Relaxed structures from a DFT study of B at the coincidence interface of Ir(111) with N-terminated TiN(111)

They can include metastable forms and reference structures, such as a clean host or a free molecule. Learned potentials proposed many of the starting structures, and made any amorphous part.

A periodic cell (BIr92N52Ti39), relaxed in r2SCAN with the first 42 atoms held:
184
Lattice="10.8748 0 0 -5.4374 9.4178 0 0.0246 1.0838 21.7513" pbc="T T T"
Ti 7.55 0.943 17.796
Ti -0.409 1.743 17.827
Ti 2.505 2.425 17.762
Ti 5.468 3.04 17.786
Ti 0.479 4.67 17.812
Ti 3.389 5.272 17.8
Ti 1.255 7.512 17.805
Ti 4.16 8.182 17.803
Ti -3.866 8.955 17.81
Ti -0.899 9.644 17.826
Ti 8.428 3.881 17.874
Ti 6.262 5.952 17.871
Ti -1.74 6.808 17.893
N 5.825 1.366 18.747
N 0.884 2.955 18.691
N 3.794 3.553 18.684
N -2.586 10.158 18.69
N 8.801 2.199 18.814
N 6.695 4.219 18.769
N -1.159 5.136 18.775
N 1.765 5.807 18.752
N 4.616 6.474 18.802
N -3.465 7.292 18.777
N -0.461 7.974 18.8
N 5.375 9.483 18.754
N 2.506 8.688 18.97
Ir 9.23 3.09 20.644
Ir 5.172 5.687 20.643
Ir -1.414 7.909 20.645
Ir 1.109 3.146 20.675
Ir 3.842 3.274 20.67
Ir 6.533 3.368 20.664
Ir -0.319 5.431 20.665
Ir 2.393 5.567 20.666
Ir 1.184 7.924 20.712
Ir 3.858 7.929 20.713
Ir 6.763 7.881 20.669
Ir 2.51 10.25 20.707
Ir 5.287 10.157 20.667
Ir -2.848 10.258 20.674
Ir -0.138 10.369 20.663
Ir 7.953 5.562 20.823
Ir -0.225 1.302 1.118
Ir 2.495 1.337 1.106
Ir 7.9 1.315 1.111
Ir 5.191 1.366 1.112
Ir 1.112 3.655 1.115
Ir 3.829 3.701 1.115
Ir 6.531 3.713 1.15
Ir -0.194 6.024 1.11
Ir 2.491 6.024 1.14
Ir 5.224 6.072 1.106
Ir -4.257 8.4 1.113
Ir -1.553 8.41 1.117
Ir 1.129 8.404 1.138
Ir 3.872 8.393 1.137
Ir -1.593 3.638 1.15
Ir -2.887 6.061 1.153
Ir 1.142 0.548 3.35
Ir 6.573 0.545 3.319
Ir 9.29 0.535 3.344
Ir 3.847 0.554 3.345
Ir -0.23 2.901 3.349
Ir 2.49 2.904 3.34
Ir 7.929 2.891 3.341
Ir 1.147 5.255 3.33
Ir 3.871 5.266 3.341
Ir 6.588 5.252 3.333
Ir 2.508 7.607 3.322
Ir 5.231 7.61 3.319
Ir 5.22 2.897 3.352
Ir -1.58 5.249 3.358
Ir -2.937 7.606 3.351
Ir -0.209 7.616 3.356
Ir 2.513 4.481 5.55
Ir 1.14 2.12 5.565
Ir 3.851 2.115 5.568
Ir 6.565 2.104 5.569
Ir 9.295 2.102 5.565
Ir -0.2 4.467 5.557
Ir 5.228 4.459 5.556
Ir 7.955 4.454 5.574
Ir -1.565 6.825 5.556
Ir 1.148 6.83 5.555
Ir 3.875 6.819 5.566
Ir 6.591 6.809 5.558
Ir -2.943 9.179 5.577
Ir -0.229 9.18 5.563
Ir 2.496 9.175 5.565
Ir 5.217 9.168 5.565
Ir -0.24 1.325 7.781
Ir 5.173 1.333 7.795
Ir 7.921 1.291 7.786
Ir 2.45 1.358 7.79
Ir 6.592 3.637 7.791
Ir -1.537 3.65 7.773
Ir 1.214 3.741 7.787
Ir 3.896 3.689 7.756
Ir -2.894 6.007 7.77
Ir 5.242 5.963 7.779
Ir -0.191 6.064 7.769
Ir 2.533 6.092 7.78
Ir -4.314 8.37 7.788
Ir -1.573 8.384 7.794
Ir 1.114 8.414 7.78
Ir 3.878 8.389 7.775
Ir 6.401 0.667 9.939
Ir 8.16 2.698 9.94
Ir 0.031 2.929 9.941
Ir 2.76 3.142 9.947
Ir 6.708 5.064 9.931
Ir -1.486 5.209 9.919
Ir 1.245 5.431 9.913
Ir -2.958 7.483 9.939
Ir 2.491 7.858 9.927
Ir 3.592 0.589 9.965
Ir 5.091 7.328 9.953
Ir -4.656 9.779 9.967
B -1.078 8.184 10.61
N 3.715 3.631 11.665
N 4.606 6.566 11.744
N 2.518 8.685 11.736
N 5.904 1.402 11.751
N 8.738 2.164 11.779
N 0.764 2.885 11.81
N 6.651 4.407 11.801
N 1.608 5.786 11.819
N -0.438 7.926 11.81
N 5.423 9.461 11.763
N 2.969 0.662 11.886
N -1.298 5.112 11.897
N -3.309 7.287 11.915
Ti 4.214 1.93 12.591
Ti 4.933 4.855 12.641
Ti 1.256 1.184 12.749
Ti 7.078 2.693 12.711
Ti 2.047 4.075 12.69
Ti 2.902 7.004 12.718
Ti 5.84 7.763 12.748
Ti -0.897 3.378 12.762
Ti 7.892 5.592 12.793
Ti -0.019 6.243 12.835
Ti 0.878 9.173 12.785
Ti 3.752 9.915 12.783
Ti -2.114 8.457 12.986
N 5.421 3.133 14.041
N 3.348 5.314 14.044
N 7.526 0.96 14.07
N -0.442 1.705 14.08
N 2.499 2.427 14.06
N 8.342 3.865 14.107
N 0.403 4.586 14.104
N 6.262 6.044 14.108
N 1.249 7.489 14.091
N 4.177 8.211 14.068
N -3.79 8.948 14.119
N -0.823 9.664 14.106
N -1.679 6.754 14.161
Ti 3.778 3.626 15.215
Ti 5.845 1.4 15.254
Ti 8.735 2.15 15.291
Ti 0.789 2.924 15.258
Ti 6.681 4.337 15.295
Ti -1.279 5.095 15.327
Ti 1.714 5.808 15.282
Ti 4.608 6.543 15.275
Ti -3.369 7.252 15.34
Ti -0.39 7.95 15.342
Ti 2.52 8.678 15.288
Ti 5.421 9.438 15.278
Ti -2.51 10.167 15.282
N 1.234 1.223 16.449
N 4.179 1.931 16.439
N 2.102 4.11 16.434
N 7.108 2.642 16.48
N -0.846 3.383 16.48
N 5.016 4.82 16.458
N 7.93 5.546 16.533
N 0.015 6.288 16.5
N 2.933 7.004 16.497
N 5.822 7.732 16.497
N -2.102 8.454 16.493
N 0.844 9.171 16.503
N 3.749 9.9 16.501

A periodic cell (BIr92N52Ti39), relaxed in r2SCAN with the first 42 atoms held:
184
Lattice="10.8748 0 0 -5.4374 9.4178 0 0.0246 1.0838 21.7513" pbc="T T T"
Ti 7.55 0.943 17.796
Ti -0.409 1.743 17.827
Ti 2.505 2.425 17.762
Ti 5.468 3.04 17.786
Ti 0.479 4.67 17.812
Ti 3.389 5.272 17.8
Ti 1.255 7.512 17.805
Ti 4.16 8.182 17.803
Ti -3.866 8.955 17.81
Ti -0.899 9.644 17.826
Ti 8.428 3.881 17.874
Ti 6.262 5.952 17.871
Ti -1.74 6.808 17.893
N 5.825 1.366 18.747
N 0.884 2.955 18.691
N 3.794 3.553 18.684
N -2.586 10.158 18.69
N 8.801 2.199 18.814
N 6.695 4.219 18.769
N -1.159 5.136 18.775
N 1.765 5.807 18.752
N 4.616 6.474 18.802
N -3.465 7.292 18.777
N -0.461 7.974 18.8
N 5.375 9.483 18.754
N 2.506 8.688 18.97
Ir 9.23 3.09 20.644
Ir 5.172 5.687 20.643
Ir -1.414 7.909 20.645
Ir 1.109 3.146 20.675
Ir 3.842 3.274 20.67
Ir 6.533 3.368 20.664
Ir -0.319 5.431 20.665
Ir 2.393 5.567 20.666
Ir 1.184 7.924 20.712
Ir 3.858 7.929 20.713
Ir 6.763 7.881 20.669
Ir 2.51 10.25 20.707
Ir 5.287 10.157 20.667
Ir -2.848 10.258 20.674
Ir -0.138 10.369 20.663
Ir 7.953 5.562 20.823
Ir -0.234 1.308 1.115
Ir 2.486 1.34 1.101
Ir 7.886 1.317 1.109
Ir 5.181 1.368 1.108
Ir 1.105 3.66 1.112
Ir 3.82 3.703 1.118
Ir 6.522 3.718 1.145
Ir -0.202 6.021 1.125
Ir 2.482 6.027 1.137
Ir 5.214 6.074 1.107
Ir -4.268 8.4 1.114
Ir -1.57 8.416 1.132
Ir 1.119 8.405 1.137
Ir 3.861 8.393 1.136
Ir -1.605 3.64 1.151
Ir -2.91 6.057 1.167
Ir 6.557 0.546 3.323
Ir 9.278 0.542 3.33
Ir 1.122 0.556 3.337
Ir 3.83 0.555 3.342
Ir -0.242 2.901 3.338
Ir 2.478 2.91 3.349
Ir 7.916 2.891 3.344
Ir 6.562 5.246 3.349
Ir 1.126 5.259 3.334
Ir 3.848 5.267 3.342
Ir 2.489 7.613 3.329
Ir 5.212 7.612 3.321
Ir 5.199 2.894 3.351
Ir -1.593 5.249 3.364
Ir -2.956 7.609 3.358
Ir -0.226 7.62 3.36
Ir 1.138 2.129 5.578
Ir 3.823 2.137 5.574
Ir 6.532 2.117 5.571
Ir 9.282 2.115 5.567
Ir -0.212 4.473 5.563
Ir 2.507 4.472 5.564
Ir 5.193 4.452 5.55
Ir 7.924 4.466 5.576
Ir -1.597 6.822 5.565
Ir 1.127 6.829 5.564
Ir 3.853 6.805 5.575
Ir 6.566 6.805 5.565
Ir -2.965 9.186 5.568
Ir -0.26 9.191 5.566
Ir 2.477 9.181 5.562
Ir 5.198 9.174 5.56
Ir -0.249 1.339 7.78
Ir 7.904 1.31 7.778
Ir 2.469 1.398 7.785
Ir 5.121 1.353 7.789
Ir 6.543 3.602 7.768
Ir -1.534 3.666 7.793
Ir 1.245 3.743 7.786
Ir 5.144 5.935 7.785
Ir -2.952 5.99 7.786
Ir -0.223 6.06 7.777
Ir 2.49 6.096 7.757
Ir -4.351 8.373 7.785
Ir -1.659 8.4 7.786
Ir 1.099 8.445 7.78
Ir 3.858 8.394 7.775
B 4.818 4.131 8.922
Ir 3.165 3.305 9.631
Ir 3.6 0.6 9.942
Ir 6.391 0.708 9.943
Ir 0 2.903 9.931
Ir 6.594 5.032 9.931
Ir -1.495 5.202 9.932
Ir 1.269 5.383 9.912
Ir 5.077 7.37 9.945
Ir -3.06 7.517 9.935
Ir -0.286 7.694 9.935
Ir 2.487 7.888 9.945
Ir 8.175 2.692 9.951
Ir -4.65 9.798 9.965
N 3.744 3.614 11.664
N 2.985 0.71 11.843
N 5.924 1.413 11.766
N 8.756 2.161 11.784
N 0.781 2.884 11.792
N 6.674 4.4 11.82
N 1.657 5.763 11.835
N 4.627 6.592 11.754
N 2.563 8.686 11.771
N 5.44 9.468 11.773
N -1.29 5.088 11.905
N -3.313 7.29 11.898
N -0.375 7.934 11.902
Ti 4.248 1.956 12.604
Ti 2.086 4.054 12.641
Ti 4.97 4.875 12.611
Ti 1.281 1.199 12.732
Ti 7.106 2.694 12.723
Ti 2.933 7.003 12.728
Ti -0.872 3.361 12.77
Ti 7.917 5.597 12.793
Ti 0.007 6.235 12.789
Ti 5.857 7.781 12.773
Ti -2.024 8.457 12.79
Ti 0.9 9.165 12.775
Ti 3.773 9.918 12.801
N 5.436 3.13 14.048
N 3.369 5.308 14.046
N 7.534 0.96 14.083
N -0.423 1.706 14.084
N 2.512 2.429 14.056
N 8.356 3.867 14.113
N 0.415 4.589 14.109
N 6.273 6.046 14.106
N -1.674 6.764 14.148
N 1.274 7.48 14.107
N 4.194 8.214 14.08
N -3.763 8.948 14.11
N -0.822 9.657 14.098
Ti 3.786 3.626 15.21
Ti 5.865 1.402 15.266
Ti 8.747 2.161 15.304
Ti 0.81 2.914 15.258
Ti 6.687 4.341 15.294
Ti -1.266 5.08 15.328
Ti 1.717 5.802 15.279
Ti 4.623 6.544 15.28
Ti -3.358 7.263 15.324
Ti -0.385 7.947 15.323
Ti 2.533 8.68 15.298
Ti 5.409 9.453 15.293
Ti -2.499 10.144 15.261
N 1.248 1.221 16.446
N 4.184 1.923 16.43
N 2.113 4.11 16.433
N 7.111 2.64 16.484
N -0.837 3.389 16.483
N 5.024 4.82 16.458
N 7.941 5.554 16.523
N 0.021 6.287 16.496
N 2.937 7.001 16.498
N 5.837 7.733 16.492
N -2.095 8.454 16.484
N 0.846 9.169 16.502
N 3.759 9.901 16.508

A periodic cell (BIr92N52Ti39), relaxed in r2SCAN with the first 42 atoms held:
184
Lattice="10.8748 0 0 -5.4374 9.4178 0 0.0246 1.0838 21.7513" pbc="T T T"
Ti 7.55 0.943 17.796
Ti -0.409 1.743 17.827
Ti 2.505 2.425 17.762
Ti 5.468 3.04 17.786
Ti 0.479 4.67 17.812
Ti 3.389 5.272 17.8
Ti 1.255 7.512 17.805
Ti 4.16 8.182 17.803
Ti -3.866 8.955 17.81
Ti -0.899 9.644 17.826
Ti 8.428 3.881 17.874
Ti 6.262 5.952 17.871
Ti -1.74 6.808 17.893
N 5.825 1.366 18.747
N 0.884 2.955 18.691
N 3.794 3.553 18.684
N -2.586 10.158 18.69
N 8.801 2.199 18.814
N 6.695 4.219 18.769
N -1.159 5.136 18.775
N 1.765 5.807 18.752
N 4.616 6.474 18.802
N -3.465 7.292 18.777
N -0.461 7.974 18.8
N 5.375 9.483 18.754
N 2.506 8.688 18.97
Ir 9.23 3.09 20.644
Ir 5.172 5.687 20.643
Ir -1.414 7.909 20.645
Ir 1.109 3.146 20.675
Ir 3.842 3.274 20.67
Ir 6.533 3.368 20.664
Ir -0.319 5.431 20.665
Ir 2.393 5.567 20.666
Ir 1.184 7.924 20.712
Ir 3.858 7.929 20.713
Ir 6.763 7.881 20.669
Ir 2.51 10.25 20.707
Ir 5.287 10.157 20.667
Ir -2.848 10.258 20.674
Ir -0.138 10.369 20.663
Ir 7.953 5.562 20.823
Ir -0.237 1.316 1.115
Ir 2.488 1.349 1.107
Ir 7.885 1.327 1.108
Ir 5.181 1.377 1.112
Ir -1.603 3.652 1.15
Ir 1.105 3.67 1.116
Ir 3.821 3.715 1.113
Ir -0.209 6.036 1.127
Ir 5.213 6.083 1.107
Ir -4.265 8.409 1.115
Ir -1.564 8.421 1.124
Ir 3.858 8.399 1.139
Ir 6.52 3.729 1.153
Ir 2.483 6.037 1.153
Ir -2.899 6.074 1.154
Ir 1.12 8.42 1.153
Ir 1.117 0.573 3.337
Ir 6.551 0.569 3.33
Ir 9.273 0.558 3.327
Ir -0.248 2.915 3.341
Ir 2.473 2.925 3.348
Ir 7.913 2.913 3.339
Ir 1.126 5.271 3.343
Ir 6.572 5.27 3.344
Ir 2.49 7.623 3.347
Ir 5.214 7.631 3.321
Ir 3.827 0.578 3.354
Ir 5.202 2.922 3.353
Ir -1.596 5.266 3.368
Ir 3.857 5.282 3.353
Ir -2.957 7.626 3.359
Ir -0.237 7.632 3.376
Ir 1.122 2.149 5.575
Ir 6.543 2.147 5.558
Ir 9.261 2.139 5.574
Ir 3.839 2.161 5.577
Ir -0.229 4.492 5.57
Ir 2.499 4.51 5.562
Ir 5.231 4.489 5.594
Ir 7.918 4.483 5.585
Ir -1.609 6.839 5.584
Ir 3.848 6.85 5.57
Ir 6.554 6.833 5.56
Ir 1.121 6.851 5.572
Ir -2.972 9.211 5.57
Ir -0.261 9.218 5.571
Ir 2.46 9.21 5.56
Ir 5.187 9.207 5.559
Ir 7.855 1.35 7.754
Ir -0.266 1.368 7.781
Ir 2.431 1.399 7.812
Ir 5.14 1.398 7.795
Ir -1.588 3.699 7.789
Ir 3.901 3.741 7.781
Ir 1.199 3.781 7.796
Ir -2.973 6.027 7.795
Ir 5.188 6.036 7.796
Ir -0.242 6.079 7.797
Ir 2.515 6.119 7.786
Ir -4.364 8.388 7.79
Ir -1.652 8.434 7.789
Ir 1.082 8.455 7.777
Ir 3.828 8.455 7.77
Ir 6.545 3.766 8.243
Ir 6.375 0.7 9.925
Ir 2.781 3.155 9.948
Ir 1.251 5.422 9.924
Ir 5.06 7.447 9.928
Ir -3.044 7.546 9.914
Ir -0.311 7.698 9.936
Ir 2.472 7.895 9.936
Ir 3.585 0.588 9.971
Ir 8.326 2.564 9.965
Ir 0.065 2.95 9.968
Ir -1.612 5.203 9.959
Ir -4.624 9.824 9.964
B 7.134 4.219 10.283
N 6.657 4.395 11.636
N 3.747 3.608 11.668
N 4.66 6.523 11.677
N 5.918 1.38 11.76
N 8.802 2.111 11.84
N 0.792 2.86 11.826
N 1.653 5.745 11.843
N 2.561 8.658 11.777
N 5.445 9.447 11.759
N 2.979 0.658 11.866
N -1.28 5.06 11.912
N -3.311 7.253 11.86
N -0.386 7.913 11.905
Ti 4.24 1.911 12.616
Ti 4.972 4.837 12.639
Ti 7.113 2.633 12.661
Ti 2.091 4.043 12.696
Ti 7.929 5.574 12.739
Ti 2.949 6.962 12.701
Ti 5.864 7.729 12.733
Ti 1.279 1.152 12.772
Ti -0.858 3.342 12.795
Ti 0.01 6.224 12.804
Ti -2.031 8.417 12.824
Ti 0.906 9.128 12.779
Ti 3.793 9.869 12.824
N 5.454 3.12 14.015
N 3.373 5.294 14.032
N 7.538 0.944 14.075
N -0.414 1.679 14.099
N 2.521 2.408 14.061
N 8.351 3.847 14.099
N 0.418 4.575 14.118
N 6.282 6.011 14.066
N -1.675 6.741 14.142
N 1.279 7.466 14.103
N 4.205 8.179 14.067
N -3.764 8.919 14.108
N -0.82 9.642 14.099
Ti 5.867 1.4 15.25
Ti 3.794 3.612 15.222
Ti 8.751 2.143 15.3
Ti 0.812 2.898 15.271
Ti 6.693 4.323 15.266
Ti -1.266 5.074 15.331
Ti 1.736 5.787 15.269
Ti 4.626 6.53 15.271
Ti -3.364 7.241 15.31
Ti -0.39 7.936 15.33
Ti 2.533 8.664 15.294
Ti 5.42 9.426 15.296
Ti -2.495 10.136 15.265
N 1.25 1.207 16.449
N 4.189 1.912 16.431
N 2.117 4.1 16.436
N 7.113 2.631 16.478
N -0.837 3.379 16.483
N 5.03 4.807 16.452
N 7.942 5.541 16.518
N 0.022 6.28 16.494
N 2.941 6.995 16.497
N 5.838 7.717 16.492
N -2.091 8.441 16.482
N 0.849 9.16 16.498
N 3.758 9.89 16.506

A periodic cell (Ir93N52Ti39), relaxed in r2SCAN with the first 42 atoms held:
184
Lattice="10.8748 0 0 -5.4374 9.4178 0 0.0246 1.0838 21.7513" pbc="T T T"
Ti 7.55 0.943 17.796
Ti -0.409 1.743 17.827
Ti 2.505 2.425 17.762
Ti 5.468 3.04 17.786
Ti 0.479 4.67 17.812
Ti 3.389 5.272 17.8
Ti 1.255 7.512 17.805
Ti 4.16 8.182 17.803
Ti -3.866 8.955 17.81
Ti -0.899 9.644 17.826
Ti 8.428 3.881 17.874
Ti 6.262 5.952 17.871
Ti -1.74 6.808 17.893
N 5.825 1.366 18.747
N 0.884 2.955 18.691
N 3.794 3.553 18.684
N -2.586 10.158 18.69
N 8.801 2.199 18.814
N 6.695 4.219 18.769
N -1.159 5.136 18.775
N 1.765 5.807 18.752
N 4.616 6.474 18.802
N -3.465 7.292 18.777
N -0.461 7.974 18.8
N 5.375 9.483 18.754
N 2.506 8.688 18.97
Ir 9.23 3.09 20.644
Ir 5.172 5.687 20.643
Ir -1.414 7.909 20.645
Ir 1.109 3.146 20.675
Ir 3.842 3.274 20.67
Ir 6.533 3.368 20.664
Ir -0.319 5.431 20.665
Ir 2.393 5.567 20.666
Ir 1.184 7.924 20.712
Ir 3.858 7.929 20.713
Ir 6.763 7.881 20.669
Ir 2.51 10.25 20.707
Ir 5.287 10.157 20.667
Ir -2.848 10.258 20.674
Ir -0.138 10.369 20.663
Ir 7.953 5.562 20.823
Ir -0.233 1.31 1.113
Ir 2.49 1.342 1.104
Ir 7.889 1.32 1.108
Ir 5.184 1.371 1.111
Ir -1.602 3.645 1.149
Ir 1.107 3.663 1.114
Ir 3.823 3.706 1.115
Ir 6.523 3.719 1.15
Ir -0.201 6.028 1.113
Ir 2.484 6.03 1.141
Ir 5.216 6.076 1.108
Ir -4.262 8.402 1.112
Ir -1.56 8.415 1.118
Ir 1.123 8.409 1.14
Ir 3.864 8.395 1.135
Ir -2.897 6.066 1.155
Ir 9.282 0.548 3.328
Ir 1.123 0.561 3.333
Ir 3.833 0.564 3.349
Ir 6.562 0.553 3.322
Ir -0.243 2.905 3.336
Ir 2.475 2.912 3.342
Ir 7.919 2.9 3.341
Ir 1.134 5.263 3.337
Ir 3.859 5.274 3.343
Ir 6.576 5.26 3.334
Ir 2.497 7.618 3.329
Ir 5.218 7.62 3.321
Ir 5.208 2.905 3.352
Ir -1.591 5.257 3.361
Ir -2.951 7.617 3.353
Ir -0.221 7.625 3.355
Ir 1.127 2.129 5.572
Ir 3.834 2.132 5.565
Ir 6.551 2.119 5.566
Ir 9.28 2.118 5.564
Ir -0.216 4.481 5.559
Ir 2.496 4.492 5.551
Ir 5.213 4.471 5.557
Ir 7.937 4.469 5.574
Ir -1.585 6.837 5.554
Ir 1.135 6.842 5.562
Ir 3.857 6.83 5.57
Ir 6.572 6.821 5.556
Ir -2.965 9.194 5.566
Ir -0.249 9.195 5.564
Ir 2.482 9.19 5.564
Ir 5.198 9.186 5.558
Ir -0.26 1.339 7.779
Ir 7.903 1.317 7.783
Ir 2.438 1.379 7.815
Ir 5.151 1.362 7.785
Ir -1.56 3.668 7.775
Ir 3.876 3.706 7.762
Ir 6.571 3.651 7.797
Ir 1.191 3.75 7.788
Ir -2.934 6.018 7.771
Ir 5.22 5.973 7.783
Ir -0.213 6.076 7.776
Ir 2.527 6.092 7.785
Ir -4.352 8.381 7.775
Ir -1.642 8.415 7.784
Ir 1.107 8.44 7.78
Ir 3.855 8.406 7.776
Ir 6.379 0.714 9.936
Ir 8.158 2.713 9.949
Ir 0.002 2.927 9.948
Ir 2.741 3.135 9.939
Ir 6.697 5.068 9.939
Ir -1.501 5.222 9.938
Ir 1.218 5.409 9.935
Ir -3.049 7.529 9.94
Ir -0.29 7.713 9.935
Ir 2.493 7.874 9.934
Ir 3.597 0.57 9.972
Ir 5.093 7.345 9.95
Ir -4.647 9.798 9.96
N 3.722 3.612 11.663
N 4.621 6.565 11.746
N 5.912 1.408 11.763
N 8.747 2.16 11.783
N 0.767 2.87 11.812
N 6.659 4.4 11.806
N 1.646 5.759 11.846
N 2.554 8.675 11.765
N 5.434 9.458 11.768
N 2.975 0.674 11.868
N -1.302 5.086 11.914
N -3.317 7.273 11.9
N -0.38 7.926 11.907
Ti 4.238 1.926 12.62
Ti 4.94 4.849 12.632
Ti 7.091 2.693 12.719
Ti 2.066 4.048 12.688
Ti 2.926 6.994 12.73
Ti 1.27 1.172 12.758
Ti -0.887 3.36 12.778
Ti 7.9 5.581 12.815
Ti -0.001 6.23 12.8
Ti 5.848 7.761 12.767
Ti -2.03 8.43 12.807
Ti 0.898 9.159 12.773
Ti 3.769 9.912 12.791
N 5.428 3.127 14.045
N 7.529 0.953 14.081
N -0.431 1.697 14.086
N 2.504 2.419 14.062
N 8.348 3.859 14.113
N 0.409 4.586 14.116
N 3.361 5.304 14.052
N 6.266 6.042 14.109
N 1.27 7.479 14.111
N 4.188 8.209 14.076
N -3.771 8.937 14.116
N -0.825 9.654 14.101
N -1.679 6.758 14.155
Ti 3.782 3.62 15.218
Ti 5.861 1.402 15.264
Ti 8.742 2.158 15.3
Ti 0.802 2.907 15.266
Ti 6.682 4.336 15.297
Ti -1.269 5.079 15.333
Ti 1.716 5.801 15.284
Ti 4.621 6.538 15.281
Ti -3.365 7.263 15.327
Ti -0.389 7.947 15.328
Ti 2.529 8.676 15.297
Ti 5.401 9.445 15.294
Ti -2.507 10.145 15.264
N 1.243 1.216 16.449
N 4.182 1.919 16.433
N 2.108 4.106 16.436
N 7.107 2.636 16.485
N -0.841 3.385 16.485
N 5.02 4.816 16.462
N 7.937 5.55 16.526
N 0.018 6.286 16.498
N 2.934 7.001 16.499
N 5.833 7.73 16.494
N -2.098 8.451 16.486
N 0.844 9.168 16.502
N 3.755 9.898 16.509

A slab (BIr93N52Ti39), relaxed in r2SCAN with the first 42 atoms held:
185
Lattice="10.8748 0 0 -5.4374 9.4178 0 0 0 32.82" pbc="T T F"
Ti 7.55 0.943 12.436
Ti 2.505 2.425 12.401
Ti 5.468 3.04 12.425
Ti 3.389 5.272 12.439
Ti 1.255 7.512 12.445
Ti 4.16 8.182 12.442
Ti -3.866 8.955 12.449
Ti 4.538 0.226 12.466
Ti -0.409 1.743 12.467
Ti 8.428 3.881 12.514
Ti 0.479 4.67 12.451
Ti 6.262 5.952 12.511
Ti -1.74 6.808 12.533
N 2.851 0.74 13.329
N 0.884 2.955 13.33
N 3.794 3.553 13.324
N 10.812 0.065 13.394
N 5.825 1.366 13.387
N 6.695 4.219 13.409
N -1.159 5.136 13.415
N 1.765 5.807 13.392
N 4.616 6.474 13.442
N -3.465 7.292 13.416
N -0.461 7.974 13.44
N 8.801 2.199 13.454
N 2.506 8.688 13.609
Ir -0.15 0.739 15.307
Ir 2.589 0.84 15.314
Ir 7.947 0.832 15.347
Ir 5.299 0.951 15.302
Ir -1.645 3.09 15.284
Ir 1.109 3.146 15.314
Ir 3.842 3.274 15.309
Ir 6.533 3.368 15.304
Ir -0.319 5.431 15.304
Ir 2.393 5.567 15.305
Ir 5.172 5.687 15.282
Ir -4.112 7.881 15.308
Ir -1.414 7.909 15.284
Ir 1.184 7.924 15.351
Ir 3.858 7.929 15.352
Ir -2.922 5.562 15.462
B -1.676 6.752 6.172
N -3.087 7.159 6.448
N -0.62 7.772 6.447
N 2.902 0.739 6.536
N 5.842 1.383 6.479
N 8.794 2.196 6.486
N 0.79 2.939 6.476
N 3.77 3.618 6.478
N 6.689 4.311 6.548
N -1.321 5.331 6.454
N 1.705 5.802 6.539
N 4.664 6.532 6.483
N 2.482 8.687 6.481
N 5.448 9.389 6.482
Ti 9.196 0.481 7.24
Ti -0.871 3.439 7.206
Ti 5.935 7.722 7.198
Ti 0.793 9.106 7.196
Ti 1.201 1.251 7.251
Ti 4.186 1.948 7.258
Ti 7.089 2.584 7.266
Ti 2.114 4.084 7.256
Ti 5.001 4.822 7.272
Ti 2.999 7.022 7.26
Ti -3.057 5.417 7.501
Ti 0.183 6.223 7.488
Ti -2.14 8.623 7.486
N 4.595 0.215 8.739
N 7.528 0.96 8.729
N -0.42 1.695 8.721
N 0.4 4.6 8.749
N 1.242 7.49 8.743
N 4.182 8.203 8.729
N -3.771 8.912 8.745
N 2.494 2.434 8.753
N 5.432 3.11 8.762
N 8.378 3.87 8.76
N 3.375 5.307 8.755
N 6.292 6.035 8.759
N -1.688 6.755 8.924
Ti 10.851 0.037 9.885
Ti 2.896 0.742 9.933
Ti 5.829 1.382 9.896
Ti 8.736 2.165 9.908
Ti 0.815 2.941 9.882
Ti 3.783 3.621 9.88
Ti 1.744 5.809 9.946
Ti 4.639 6.532 9.918
Ti 2.517 8.668 9.899
Ti 6.683 4.295 9.973
Ti -1.259 5.097 9.987
Ti -3.345 7.234 9.98
Ti -0.422 7.937 9.98
N 9.192 0.477 11.119
N 1.227 1.217 11.083
N 4.181 1.918 11.083
N 7.12 2.619 11.126
N -0.841 3.377 11.114
N 2.106 4.105 11.085
N 5.022 4.819 11.113
N 0.025 6.287 11.146
N 2.943 7.016 11.138
N 5.829 7.736 11.122
N -2.107 8.461 11.137
N 0.847 9.167 11.133
N -2.938 5.541 11.178
Ir 1.196 0.067 17.503
Ir 3.901 0.079 17.518
Ir 6.59 0.083 17.527
Ir 9.326 0.064 17.526
Ir -0.204 2.393 17.504
Ir 2.516 2.421 17.495
Ir 7.919 2.41 17.497
Ir 5.213 2.455 17.503
Ir -1.57 4.727 17.541
Ir 1.135 4.745 17.504
Ir 3.849 4.79 17.509
Ir 6.552 4.805 17.538
Ir -2.876 7.148 17.547
Ir -0.174 7.114 17.513
Ir 2.507 7.117 17.531
Ir 5.239 7.162 17.499
Ir 1.155 1.636 19.725
Ir 3.872 1.645 19.742
Ir 6.591 1.645 19.716
Ir 9.309 1.633 19.722
Ir -0.21 3.986 19.728
Ir 2.509 3.987 19.735
Ir 5.234 3.996 19.744
Ir 7.948 3.988 19.731
Ir -1.568 6.342 19.748
Ir 1.158 6.338 19.734
Ir 3.871 6.35 19.734
Ir 6.588 6.345 19.732
Ir -2.921 8.692 19.741
Ir -0.189 8.707 19.741
Ir 2.518 8.698 19.721
Ir 5.238 8.7 19.713
Ir -4.278 7.92 21.947
Ir -0.21 0.852 21.95
Ir 2.511 0.86 21.963
Ir 5.242 0.851 21.958
Ir 7.954 0.851 21.954
Ir -1.57 3.202 21.956
Ir 1.162 3.204 21.955
Ir 3.873 3.199 21.972
Ir 6.579 3.21 21.953
Ir -0.201 5.548 21.962
Ir -2.923 5.559 21.961
Ir 2.513 5.567 21.967
Ir 5.235 5.562 21.971
Ir -1.564 7.91 21.976
Ir 1.164 7.919 21.963
Ir 3.878 7.907 21.953
Ir 1.132 0.064 24.147
Ir 3.89 0.068 24.145
Ir 1.174 4.783 24.148
Ir -2.927 7.13 24.139
Ir -0.193 7.14 24.142
Ir 6.607 0.076 24.16
Ir 9.311 0.072 24.175
Ir -0.238 2.403 24.188
Ir 2.53 2.43 24.16
Ir 7.951 2.419 24.18
Ir 5.228 2.465 24.197
Ir -1.58 4.757 24.152
Ir 3.879 4.78 24.199
Ir 6.54 4.771 24.197
Ir 2.549 7.106 24.193
Ir 5.205 7.092 24.191
Ir 1.174 1.599 26.299
Ir 3.844 1.604 26.306
Ir 6.617 1.667 26.286
Ir 2.385 3.916 26.294
Ir -0.228 4.027 26.299
Ir 7.923 3.957 26.29
Ir -1.551 6.344 26.325
Ir 1.112 6.336 26.303
Ir 6.706 6.415 26.292
Ir -2.916 8.71 26.328
Ir -0.169 8.718 26.328
Ir 2.554 8.705 26.285
Ir 5.19 8.693 26.289
